Relaxed structures: Pm-3n Nb3Pt(110) on P-3m1 Mg3Nb6O11(11-20)

2 cells of Nb3Pt(110) on 1 of Mg3Nb6O11(11-20), with [1-10] along [0001]; the film is strained by +2.0% and +1.2% in the plane and −2.0% along its normal. The learned potential PET-MAD placed the film on the substrate, for up to three pairs of terminations. DFT then relaxed up to 6 Å on each side of the interface, with the rest of the substrate held and the rest of the film rigid, and the same atoms of each slab alone.

The interface (24 Mg, 96 Nb, 88 O and 16 Pt atoms), relaxed in r2SCAN+rVV10:
224
Lattice="7.4452 0 0 0 10.4464 0 0 0 51.2" pbc="T T F"
O 3.658 7.537 6.504
O 6.108 5.948 6.728
Nb 2.503 5.977 6.739
O 1.209 4.414 6.789
Nb 4.928 4.416 6.814
Nb 4.832 6.92 7.959
O 1.42 1.797 8.134
O 6.13 3.493 8.122
Nb 2.464 3.58 8.097
Mg 7.411 5.221 8.144
O 1.257 6.822 8.107
O 6.076 8.611 8.211
O 3.76 0.022 8.293
Mg 7.008 1.827 8.396
Mg 0.495 8.549 8.378
Nb 4.828 4.425 9.491
Nb 2.607 6.022 9.501
O 6.141 6.022 9.5
Nb 2.61 0.809 9.635
O 3.705 2.615 9.649
O 1.292 4.392 9.554
O 3.736 7.825 9.6
O 1.282 9.648 9.727
Nb 4.866 9.627 9.653
O 6.185 0.785 9.755
O 1.264 1.629 11.139
Nb 4.85 1.601 11.145
O 6.044 3.484 11.11
O 3.733 5.238 11.12
Mg 6.85 6.945 11.12
O 1.388 6.967 11.1
Nb 2.601 8.847 11.143
Mg 0.564 3.468 11.178
O 6.181 8.809 11.158
Mg 0.005 10.434 11.168
Nb 2.581 0.807 12.53
O 6.161 0.816 12.545
O 1.284 9.631 12.545
Nb 4.864 9.64 12.53
O 3.723 2.612 12.641
O 3.723 7.835 12.641
O 1.284 4.408 12.736
O 6.161 6.039 12.736
Nb 4.864 4.416 12.751
Nb 2.581 6.03 12.751
O 3.723 0 14.148
O 1.393 1.741 14.148
Mg 6.878 1.741 14.148
Nb 2.581 3.61 14.148
O 6.161 3.592 14.148
Mg 0 5.223 14.148
Nb 4.864 6.837 14.148
O 1.284 6.854 14.148
Mg 0.567 8.705 14.148
O 6.053 8.705 14.148
Nb 4.864 4.416 15.546
Nb 2.581 6.03 15.546
O 1.284 4.408 15.561
O 6.161 6.039 15.561
O 3.723 2.612 15.656
O 3.723 7.835 15.656
Nb 2.581 0.807 15.767
O 6.161 0.816 15.752
O 1.284 9.631 15.752
Nb 4.864 9.64 15.767
Mg 0 0 17.164
O 1.284 1.631 17.164
Nb 4.864 1.614 17.164
Mg 0.567 3.482 17.164
O 6.053 3.482 17.164
O 3.723 5.223 17.164
O 1.393 6.964 17.164
Mg 6.878 6.964 17.164
Nb 2.581 8.833 17.164
O 6.161 8.815 17.164
Nb 2.581 0.807 18.561
O 6.161 0.816 18.577
O 1.284 9.631 18.577
Nb 4.864 9.64 18.561
O 3.723 2.612 18.672
O 3.723 7.835 18.672
O 1.284 4.408 18.767
Nb 4.864 4.416 18.782
Nb 2.581 6.03 18.782
O 6.161 6.039 18.767
O 3.723 0 20.18
O 1.393 1.741 20.18
Mg 6.878 1.741 20.18
Nb 2.581 3.61 20.18
O 6.161 3.592 20.18
Mg 0 5.223 20.18
Nb 4.864 6.837 20.18
O 1.284 6.854 20.18
Mg 0.567 8.705 20.18
O 6.053 8.705 20.18
O 1.284 4.408 21.592
Nb 4.864 4.416 21.577
Nb 2.581 6.03 21.577
O 6.161 6.039 21.592
O 3.723 2.612 21.688
O 3.723 7.835 21.688
Nb 2.581 0.807 21.798
O 6.161 0.816 21.783
O 1.284 9.631 21.783
Nb 4.864 9.64 21.798
Mg 0 0 23.195
O 1.284 1.631 23.195
Nb 4.864 1.614 23.195
Mg 0.567 3.482 23.195
O 6.053 3.482 23.195
O 3.723 5.223 23.195
O 1.393 6.964 23.195
Mg 6.878 6.964 23.195
Nb 2.581 8.833 23.195
O 6.161 8.815 23.195
Nb 2.581 0.807 24.593
O 6.161 0.816 24.608
O 1.284 9.631 24.608
Nb 4.864 9.64 24.593
O 3.723 2.612 24.703
O 3.723 7.835 24.703
O 1.284 4.408 24.798
Nb 4.864 4.416 24.813
Nb 2.581 6.03 24.813
O 6.161 6.039 24.798
O 1.422 1.739 26.225
Mg 6.878 1.758 26.214
Nb 2.591 3.622 26.212
O 6.187 3.607 26.186
Mg 0.01 5.252 26.232
Nb 4.864 6.83 26.184
O 1.317 6.852 26.228
Mg 0.565 8.664 26.209
O 6.035 8.721 26.223
O 3.732 10.437 26.216
O 1.322 4.432 27.629
Nb 4.872 4.389 27.65
O 6.142 6.037 27.571
O 3.699 2.595 27.738
Nb 2.648 6.002 27.679
O 3.763 7.831 27.729
Nb 2.595 0.772 27.815
O 6.12 0.816 27.813
O 1.33 9.582 27.793
Nb 4.865 9.643 27.841
Mg 7.438 10.395 29.029
O 1.202 1.59 29.085
O 6.057 3.343 29.083
Mg 0.539 3.478 29.118
O 3.956 5.441 29.124
O 6.2 8.807 29.204
Nb 4.821 1.669 29.265
Mg 5.642 6.771 29.348
Nb 2.658 8.803 29.257
O 7.443 6.313 30.132
O 1.218 9.512 30.625
Nb 2.426 0.972 30.662
O 6.19 0.996 30.698
Nb 4.866 9.47 30.714
O 3.739 2.612 30.849
Nb 7.418 7.783 31.66
Nb 0.041 5.194 31.766
Nb 7.378 2.606 31.907
Nb 7.431 0.003 32.086
Nb 2.837 3.795 32.286
Nb 4.585 1.364 32.438
Nb 2.687 9.022 32.375
Nb 4.53 6.778 32.483
Pt 5.545 4.083 33.379
Pt 1.816 6.425 33.361
Pt 1.988 1.287 33.464
Pt 5.491 9.191 33.483
Nb 6.438 6.618 34.23
Nb 6.493 1.436 34.34
Nb 1.016 3.859 34.286
Nb 0.939 9.073 34.353
Nb 3.695 5.235 35.148
Nb 3.713 0.016 35.181
Nb 3.739 2.668 35.198
Nb 3.68 7.811 35.199
Nb 0.91 1.305 36.144
Nb 6.522 3.938 36.092
Nb 0.877 6.551 36.068
Nb 6.5 9.159 36.124
Pt 5.569 1.318 37.004
Pt 1.842 3.927 37.01
Pt 5.569 6.541 37.004
Pt 1.842 9.151 37.01
Nb 2.779 1.316 37.9
Nb 4.64 3.93 37.9
Nb 2.779 6.539 37.9
Nb 4.64 9.153 37.9
Nb 7.428 0.018 38.797
Nb 7.422 2.629 38.796
Nb 7.428 5.241 38.797
Nb 7.422 7.852 38.796
Nb 4.64 1.317 39.693
Nb 2.775 3.932 39.688
Nb 4.64 6.54 39.693
Nb 2.775 9.155 39.688
Pt 1.821 1.319 40.57
Pt 5.593 3.93 40.576
Pt 1.821 6.542 40.57
Pt 5.593 9.153 40.576
Nb 6.567 1.317 41.502
Nb 0.85 3.928 41.501
Nb 6.567 6.54 41.502
Nb 0.85 9.151 41.501
Nb 3.701 0.014 42.281
Nb 3.704 2.627 42.282
Nb 3.701 5.237 42.281
Nb 3.704 7.85 42.282
Nb 0.974 1.312 43.324
Nb 6.438 3.927 43.318
Nb 0.974 6.535 43.324
Nb 6.438 9.15 43.318
Pt 5.563 1.313 44.018
Pt 1.85 3.924 44.02
Pt 5.563 6.536 44.018
Pt 1.85 9.147 44.02
Nb 2.957 1.321 44.856
Nb 4.464 3.927 44.858
Nb 2.957 6.545 44.856
Nb 4.464 9.151 44.858

The strained slab of Pm-3n Nb3Pt(110) alone (48 Nb and 16 Pt atoms), relaxed in r2SCAN+rVV10:
64
Lattice="7.4452 0 0 0 10.4464 0 0 0 26.88" pbc="T T F"
Nb 0.207 0.002 6.987
Nb 0.207 2.609 6.99
Nb 0.187 5.227 6.985
Nb 0.2 7.833 6.982
Nb 4.808 1.299 7.64
Nb 3.039 3.936 7.64
Nb 4.813 6.54 7.635
Nb 3.036 9.127 7.636
Pt 2.177 1.307 8.332
Pt 5.675 3.911 8.331
Pt 2.16 6.526 8.332
Pt 5.684 9.144 8.332
Nb 6.687 1.305 9.329
Nb 1.161 3.914 9.326
Nb 6.684 6.527 9.331
Nb 1.163 9.14 9.327
Nb 3.922 2.608 10.273
Nb 3.921 5.219 10.27
Nb 3.921 7.832 10.268
Nb 3.925 10.443 10.271
Nb 1.137 1.303 11.114
Nb 6.713 3.915 11.111
Nb 1.136 6.526 11.114
Nb 6.714 9.139 11.112
Pt 5.786 1.304 12.05
Pt 2.06 3.913 12.056
Pt 5.786 6.527 12.05
Pt 2.06 9.137 12.056
Nb 2.996 1.302 12.946
Nb 4.857 3.916 12.946
Nb 2.996 6.525 12.946
Nb 4.857 9.139 12.946
Nb 0.2 0.004 13.843
Nb 0.194 2.615 13.843
Nb 0.2 5.227 13.843
Nb 0.194 7.838 13.843
Nb 4.857 1.303 14.74
Nb 2.992 3.918 14.734
Nb 4.857 6.526 14.74
Nb 2.992 9.141 14.734
Pt 2.038 1.305 15.616
Pt 5.81 3.916 15.622
Pt 2.038 6.528 15.616
Pt 5.81 9.139 15.622
Nb 6.784 1.303 16.549
Nb 1.067 3.914 16.548
Nb 6.784 6.526 16.549
Nb 1.067 9.137 16.548
Nb 3.918 0 17.327
Nb 3.921 2.613 17.329
Nb 3.918 5.223 17.327
Nb 3.921 7.836 17.329
Nb 1.191 1.298 18.37
Nb 6.655 3.913 18.364
Nb 1.191 6.521 18.37
Nb 6.655 9.136 18.364
Pt 5.78 1.299 19.065
Pt 2.067 3.91 19.066
Pt 5.78 6.522 19.065
Pt 2.067 9.133 19.066
Nb 3.174 1.307 19.902
Nb 4.681 3.913 19.904
Nb 3.174 6.531 19.902
Nb 4.681 9.137 19.904

The interface (24 Mg, 96 Nb, 88 O and 16 Pt atoms), relaxed in r2SCAN+rVV10:
224
Lattice="7.4452 0 0 0 10.4464 0 0 0 51.2" pbc="T T F"
O 3.36 2.787 6.547
O 1.519 9.88 6.58
O 5.851 6.064 6.77
Nb 2.561 0.895 6.975
Nb 4.476 4.547 6.98
Mg 0.649 8.715 7.948
O 1.063 1.83 7.958
O 6.064 3.672 7.981
O 3.892 0.141 8.14
Mg 7.358 5.335 8.063
O 1.22 6.824 8.077
Mg 6.628 1.854 8.226
O 6.133 8.717 8.199
Nb 5.04 6.979 8.292
Nb 2.539 3.366 8.379
Nb 2.537 6.091 9.298
O 1.142 4.41 9.389
O 3.629 7.898 9.511
Nb 4.819 4.478 9.589
O 6.176 6.076 9.607
Nb 2.508 0.838 9.687
Nb 4.882 9.645 9.695
O 1.285 9.654 9.687
O 6.153 0.839 9.76
O 3.724 2.655 9.787
O 1.283 1.658 11.126
Mg 0.563 3.521 11.137
O 6.056 3.477 11.123
O 3.673 5.275 11.127
O 1.466 6.941 11.063
O 6.172 8.821 11.142
Nb 2.594 8.85 11.12
Mg 0.002 10.436 11.139
Nb 4.865 1.597 11.198
Mg 6.956 7.014 11.192
Nb 2.581 0.807 12.537
Nb 4.864 9.64 12.537
O 6.161 0.816 12.552
O 3.723 2.612 12.647
O 3.723 7.835 12.647
O 1.284 9.631 12.552
O 1.284 4.408 12.742
O 6.161 6.039 12.742
Nb 4.864 4.416 12.758
Nb 2.581 6.03 12.758
O 3.723 0 14.155
O 1.393 1.741 14.155
Mg 6.878 1.741 14.155
Nb 2.581 3.61 14.155
O 6.161 3.592 14.155
Mg 0 5.223 14.155
Nb 4.864 6.837 14.155
O 1.284 6.854 14.155
Mg 0.567 8.705 14.155
O 6.053 8.705 14.155
O 1.284 4.408 15.568
Nb 4.864 4.416 15.553
Nb 2.581 6.03 15.553
O 6.161 6.039 15.568
O 3.723 2.612 15.663
O 3.723 7.835 15.663
Nb 2.581 0.807 15.773
O 6.161 0.816 15.758
O 1.284 9.631 15.758
Nb 4.864 9.64 15.773
Mg 0 0 17.171
O 1.284 1.631 17.171
Nb 4.864 1.614 17.171
Mg 0.567 3.482 17.171
O 6.053 3.482 17.171
O 3.723 5.223 17.171
O 1.393 6.964 17.171
Mg 6.878 6.964 17.171
Nb 2.581 8.833 17.171
O 6.161 8.815 17.171
Nb 2.581 0.807 18.568
O 6.161 0.816 18.583
O 1.284 9.631 18.583
Nb 4.864 9.64 18.568
O 3.723 2.612 18.678
O 3.723 7.835 18.678
O 1.284 4.408 18.774
Nb 4.864 4.416 18.789
Nb 2.581 6.03 18.789
O 6.161 6.039 18.774
O 3.723 0 20.186
O 1.393 1.741 20.186
Mg 6.878 1.741 20.186
Nb 2.581 3.61 20.186
O 6.161 3.592 20.186
Mg 0 5.223 20.186
Nb 4.864 6.837 20.186
O 1.284 6.854 20.186
Mg 0.567 8.705 20.186
O 6.053 8.705 20.186
O 1.284 4.408 21.599
Nb 4.864 4.416 21.584
Nb 2.581 6.03 21.584
O 6.161 6.039 21.599
O 3.723 2.612 21.694
O 3.723 7.835 21.694
Nb 2.581 0.807 21.804
O 6.161 0.816 21.789
O 1.284 9.631 21.789
Nb 4.864 9.64 21.804
Mg 0 0 23.202
O 1.284 1.631 23.202
Nb 4.864 1.614 23.202
Mg 0.567 3.482 23.202
O 6.053 3.482 23.202
O 3.723 5.223 23.202
O 1.393 6.964 23.202
Mg 6.878 6.964 23.202
Nb 2.581 8.833 23.202
O 6.161 8.815 23.202
Nb 2.581 0.807 24.599
O 6.161 0.816 24.614
O 1.284 9.631 24.614
Nb 4.864 9.64 24.599
O 3.723 2.612 24.71
O 3.723 7.835 24.71
O 1.284 4.408 24.805
Nb 4.864 4.416 24.82
Nb 2.581 6.03 24.82
O 6.161 6.039 24.805
Mg 6.889 1.759 26.213
Nb 2.595 3.611 26.231
O 6.16 3.592 26.183
Mg 0.002 5.21 26.2
Nb 4.86 6.833 26.213
O 1.272 6.86 26.202
Mg 0.585 8.706 26.244
O 6.046 8.714 26.186
O 3.741 10.442 26.216
O 1.425 1.717 26.257
O 1.295 4.428 27.617
O 6.172 5.997 27.59
Nb 2.593 6.056 27.62
O 3.765 2.595 27.749
Nb 4.86 4.393 27.663
O 6.215 0.745 27.782
O 3.731 7.829 27.756
Nb 4.872 9.601 27.811
Nb 2.674 0.78 27.85
O 1.419 9.569 27.853
O 6.136 3.31 29.041
O 6.258 8.717 28.965
Mg 0.086 10.4 29.025
Mg 0.637 3.4 29.148
O 3.75 5.257 29.128
O 1.389 1.603 29.23
Mg 6.757 6.827 29.21
Nb 4.994 1.616 29.269
Nb 2.621 8.818 29.437
O 1.314 7.043 29.46
O 6.412 0.738 30.623
Nb 2.681 0.931 30.679
O 1.704 4.169 30.711
O 4.038 7.629 30.717
Nb 5.251 9.307 30.691
Nb 2.743 6.011 30.768
Nb 0.481 7.642 31.638
Nb 0.424 10.356 31.918
Nb 0.287 4.811 32.027
Nb 5.144 1.261 32.318
Nb 3.214 3.664 32.319
Nb 5.101 6.399 32.288
Nb 3.238 8.896 32.415
Pt 2.385 1.11 33.408
Pt 5.834 3.715 33.394
Pt 5.93 8.989 33.414
Pt 2.349 6.285 33.451
Nb 6.935 6.385 34.219
Nb 1.333 8.885 34.221
Nb 6.962 1.17 34.255
Nb 1.395 3.673 34.26
Nb 4.144 5.04 35.111
Nb 4.148 7.64 35.134
Nb 4.14 10.239 35.129
Nb 4.126 2.404 35.204
Nb 6.935 3.738 36.038
Nb 1.329 1.099 36.076
Nb 1.335 6.322 36.082
Nb 6.945 8.944 36.084
Pt 6.003 1.107 36.959
Pt 2.276 3.717 36.965
Pt 6.003 6.33 36.959
Pt 2.276 8.94 36.965
Nb 3.213 1.105 37.855
Nb 5.074 3.719 37.855
Nb 3.213 6.329 37.855
Nb 5.074 8.942 37.855
Nb 0.411 2.418 38.751
Nb 0.417 5.03 38.752
Nb 0.411 7.641 38.751
Nb 0.417 10.253 38.752
Nb 5.074 1.106 39.648
Nb 3.208 3.721 39.643
Nb 5.074 6.329 39.648
Nb 3.208 8.944 39.643
Pt 2.255 1.108 40.525
Pt 6.027 3.719 40.531
Pt 2.255 6.331 40.525
Pt 6.027 8.942 40.531
Nb 7 1.106 41.457
Nb 1.283 3.717 41.456
Nb 7 6.329 41.457
Nb 1.283 8.94 41.456
Nb 4.138 2.416 42.237
Nb 4.135 5.027 42.236
Nb 4.138 7.639 42.237
Nb 4.135 10.25 42.236
Nb 1.408 1.101 43.279
Nb 6.872 3.716 43.273
Nb 1.408 6.324 43.279
Nb 6.872 8.939 43.273
Pt 5.997 1.102 43.973
Pt 2.284 3.713 43.975
Pt 5.997 6.325 43.973
Pt 2.284 8.937 43.975
Nb 3.39 1.111 44.811
Nb 4.898 3.716 44.813
Nb 3.39 6.334 44.811
Nb 4.898 8.94 44.813

The interface (24 Mg, 96 Nb, 88 O and 16 Pt atoms), relaxed in r2SCAN+rVV10:
224
Lattice="7.4452 0 0 0 10.4464 0 0 0 51.2" pbc="T T F"
O 3.36 2.787 6.594
O 1.519 9.88 6.626
O 5.851 6.064 6.816
Nb 2.561 0.895 7.022
Nb 4.476 4.547 7.026
O 1.063 1.83 8.005
O 6.064 3.672 8.028
Mg 0.649 8.715 7.994
Mg 7.358 5.335 8.11
O 1.22 6.824 8.123
O 3.892 0.141 8.186
O 6.133 8.717 8.245
Mg 6.628 1.854 8.272
Nb 5.04 6.979 8.339
Nb 2.539 3.366 8.425
Nb 2.537 6.091 9.345
O 1.142 4.41 9.435
Nb 4.819 4.478 9.636
O 3.629 7.898 9.558
Nb 2.508 0.838 9.733
O 6.176 6.076 9.653
Nb 4.882 9.645 9.741
O 1.285 9.654 9.733
O 6.153 0.839 9.806
O 3.724 2.655 9.834
O 1.466 6.941 11.11
Nb 4.865 1.597 11.245
O 1.283 1.658 11.172
Mg 0.563 3.521 11.184
O 6.056 3.477 11.17
O 3.673 5.275 11.173
Mg 6.956 7.014 11.239
O 6.172 8.821 11.189
Nb 2.594 8.85 11.167
Mg 0.002 10.436 11.186
Nb 2.581 0.807 12.583
O 6.161 0.816 12.598
O 1.284 9.631 12.598
Nb 4.864 9.64 12.583
O 3.723 2.612 12.694
O 3.723 7.835 12.694
O 1.284 4.408 12.789
Nb 4.864 4.416 12.804
Nb 2.581 6.03 12.804
O 6.161 6.039 12.789
O 3.723 0 14.201
O 1.393 1.741 14.201
Mg 6.878 1.741 14.201
Nb 2.581 3.61 14.201
O 6.161 3.592 14.201
Mg 0 5.223 14.201
Nb 4.864 6.837 14.201
O 1.284 6.854 14.201
Mg 0.567 8.705 14.201
O 6.053 8.705 14.201
O 1.284 4.408 15.614
Nb 4.864 4.416 15.599
Nb 2.581 6.03 15.599
O 6.161 6.039 15.614
O 3.723 2.612 15.709
O 3.723 7.835 15.709
Nb 2.581 0.807 15.82
O 6.161 0.816 15.805
O 1.284 9.631 15.805
Nb 4.864 9.64 15.82
Mg 0 0 17.217
O 1.284 1.631 17.217
Nb 4.864 1.614 17.217
Mg 0.567 3.482 17.217
O 6.053 3.482 17.217
O 3.723 5.223 17.217
O 1.393 6.964 17.217
Mg 6.878 6.964 17.217
Nb 2.581 8.833 17.217
O 6.161 8.815 17.217
Nb 2.581 0.807 18.615
O 6.161 0.816 18.63
O 1.284 9.631 18.63
Nb 4.864 9.64 18.615
O 3.723 2.612 18.725
O 3.723 7.835 18.725
O 1.284 4.408 18.82
Nb 4.864 4.416 18.835
Nb 2.581 6.03 18.835
O 6.161 6.039 18.82
O 3.723 0 20.233
O 1.393 1.741 20.233
Mg 6.878 1.741 20.233
Nb 2.581 3.61 20.233
O 6.161 3.592 20.233
Mg 0 5.223 20.233
Nb 4.864 6.837 20.233
O 1.284 6.854 20.233
Mg 0.567 8.705 20.233
O 6.053 8.705 20.233
O 1.284 4.408 21.645
Nb 4.864 4.416 21.63
Nb 2.581 6.03 21.63
O 6.161 6.039 21.645
O 3.723 2.612 21.741
O 3.723 7.835 21.741
O 6.161 0.816 21.836
O 1.284 9.631 21.836
Nb 2.581 0.807 21.851
Nb 4.864 9.64 21.851
Mg 0 0 23.248
O 1.284 1.631 23.248
Nb 4.864 1.614 23.248
Mg 0.567 3.482 23.248
O 6.053 3.482 23.248
O 3.723 5.223 23.248
O 1.393 6.964 23.248
Mg 6.878 6.964 23.248
Nb 2.581 8.833 23.248
O 6.161 8.815 23.248
Nb 2.581 0.807 24.646
Nb 4.864 9.64 24.646
O 6.161 0.816 24.661
O 1.284 9.631 24.661
O 3.723 2.612 24.756
O 3.723 7.835 24.756
O 1.284 4.408 24.851
Nb 4.864 4.416 24.866
Nb 2.581 6.03 24.866
O 6.161 6.039 24.851
O 6.184 3.557 26.244
Mg 7.441 5.22 26.227
O 1.274 6.866 26.24
Mg 0.583 8.704 26.247
O 6.041 8.736 26.248
O 3.708 0.069 26.303
Mg 6.846 1.699 26.277
Nb 2.583 3.597 26.265
Nb 4.88 6.821 26.278
O 1.391 1.716 26.374
O 1.261 4.43 27.597
Nb 2.595 6.047 27.626
Nb 4.853 4.324 27.672
O 6.19 5.974 27.688
O 3.731 7.828 27.734
O 3.641 2.652 27.806
O 1.397 9.638 27.8
Nb 4.825 9.682 27.841
O 6.102 0.789 27.916
Nb 2.556 0.923 28.113
Mg 0.335 3.332 28.938
O 6.196 8.664 29.001
Mg 7.413 10.252 28.968
O 3.833 5.233 29.105
O 5.898 3.18 29.21
Mg 6.938 6.886 29.281
Nb 2.69 8.941 29.285
O 1.151 1.585 29.446
O 1.486 7.033 29.385
Nb 4.903 1.528 29.741
O 1.468 4.185 30.257
O 6.346 0.337 30.726
Nb 2.826 5.792 30.667
Nb 5.166 9.045 30.777
O 3.587 7.66 30.863
Nb 2.412 2.546 31.102
Nb 0.928 0.336 31.433
Nb 1.488 8.143 31.516
Nb 0.514 5.135 31.856
Pt 3.398 10.391 32.233
Pt 6.618 7.427 32.418
Pt 6.992 2.6 32.647
Pt 3.25 4.778 32.821
Nb 6.16 10.331 33.097
Nb 4.195 2.355 33.192
Nb 3.883 7.712 33.183
Nb 5.902 5.058 33.383
Nb 1.421 1.129 34.181
Nb 1.347 9.04 34.155
Nb 1.325 3.728 34.337
Nb 1.304 6.379 34.258
Nb 4.146 10.235 34.942
Nb 5.92 7.731 35.035
Nb 5.94 2.365 35.093
Nb 4.193 5.148 35.245
Pt 3.256 2.427 36.006
Pt 6.89 5.045 36.01
Pt 3.184 7.706 36.012
Pt 6.884 10.275 35.975
Nb 0.392 2.429 36.885
Nb 2.253 5.043 36.885
Nb 0.392 7.652 36.885
Nb 2.253 10.266 36.885
Nb 5.042 1.131 37.782
Nb 5.036 3.742 37.782
Nb 5.042 6.354 37.782
Nb 5.036 8.965 37.782
Nb 2.253 2.43 38.679
Nb 0.388 5.045 38.673
Nb 2.253 7.653 38.679
Nb 0.388 10.268 38.673
Pt 6.905 2.431 39.564
Pt 3.178 5.04 39.57
Pt 6.905 7.654 39.564
Pt 3.178 10.264 39.57
Nb 4.09 2.428 40.49
Nb 5.999 5.04 40.489
Nb 4.09 7.651 40.49
Nb 5.999 10.264 40.489
Nb 1.318 1.126 41.32
Nb 1.318 3.739 41.322
Nb 1.318 6.349 41.32
Nb 1.318 8.962 41.322
Nb 5.998 2.427 42.231
Nb 4.09 5.036 42.227
Nb 5.998 7.65 42.231
Nb 4.09 10.259 42.227
Pt 3.091 2.426 43.206
Pt 6.997 5.04 43.213
Pt 3.091 7.649 43.206
Pt 6.997 10.264 43.213
Nb 0.427 2.438 43.929
Nb 2.215 5.045 43.924
Nb 0.427 7.661 43.929
Nb 2.215 10.268 43.924
Nb 5.044 1.137 44.64
Nb 5.037 3.745 44.643
Nb 5.044 6.36 44.64
Nb 5.037 8.969 44.643

The strained slab of Pm-3n Nb3Pt(110) alone (48 Nb and 16 Pt atoms), relaxed in r2SCAN+rVV10:
64
Lattice="7.4452 0 0 0 10.4464 0 0 0 26.88" pbc="T T F"
Nb 2.173 8.015 6.941
Nb 0.417 9.899 6.94
Nb 2.08 2.298 7.047
Nb 0.509 5.164 7.045
Pt 6.88 7.551 7.848
Pt 3.158 10.36 7.848
Pt 6.945 2.461 7.862
Pt 3.089 5.008 7.862
Nb 4.107 2.463 8.531
Nb 5.931 5.004 8.531
Nb 4.09 7.631 8.548
Nb 5.947 10.281 8.546
Nb 1.285 1.121 9.543
Nb 1.305 6.347 9.545
Nb 1.295 3.734 9.565
Nb 1.295 8.957 9.552
Nb 5.878 2.425 10.424
Nb 4.159 5.041 10.422
Nb 5.895 7.652 10.413
Nb 4.142 10.261 10.411
Pt 3.145 2.425 11.28
Pt 6.891 5.04 11.281
Pt 3.157 7.652 11.282
Pt 6.88 10.26 11.284
Nb 0.367 2.425 12.197
Nb 2.228 5.038 12.196
Nb 0.367 7.648 12.197
Nb 2.228 10.262 12.196
Nb 5.017 1.126 13.093
Nb 5.011 3.737 13.093
Nb 5.017 6.349 13.093
Nb 5.011 8.961 13.093
Nb 2.228 2.426 13.99
Nb 0.363 5.04 13.984
Nb 2.228 7.649 13.99
Nb 0.363 10.263 13.984
Pt 6.88 2.426 14.875
Pt 3.153 5.036 14.881
Pt 6.88 7.649 14.875
Pt 3.153 10.259 14.881
Nb 4.065 2.423 15.802
Nb 5.974 5.036 15.8
Nb 4.065 7.646 15.802
Nb 5.974 10.259 15.8
Nb 1.293 1.122 16.631
Nb 1.293 3.734 16.633
Nb 1.293 6.345 16.631
Nb 1.293 8.957 16.633
Nb 5.973 2.422 17.543
Nb 4.065 5.031 17.538
Nb 5.973 7.645 17.543
Nb 4.065 10.255 17.538
Pt 3.066 2.422 18.517
Pt 6.972 5.036 18.524
Pt 3.066 7.645 18.517
Pt 6.972 10.259 18.524
Nb 0.402 2.433 19.24
Nb 2.19 5.041 19.235
Nb 0.402 7.657 19.24
Nb 2.19 10.264 19.235
Nb 5.02 1.133 19.951
Nb 5.012 3.741 19.954
Nb 5.02 6.356 19.951
Nb 5.012 8.964 19.954
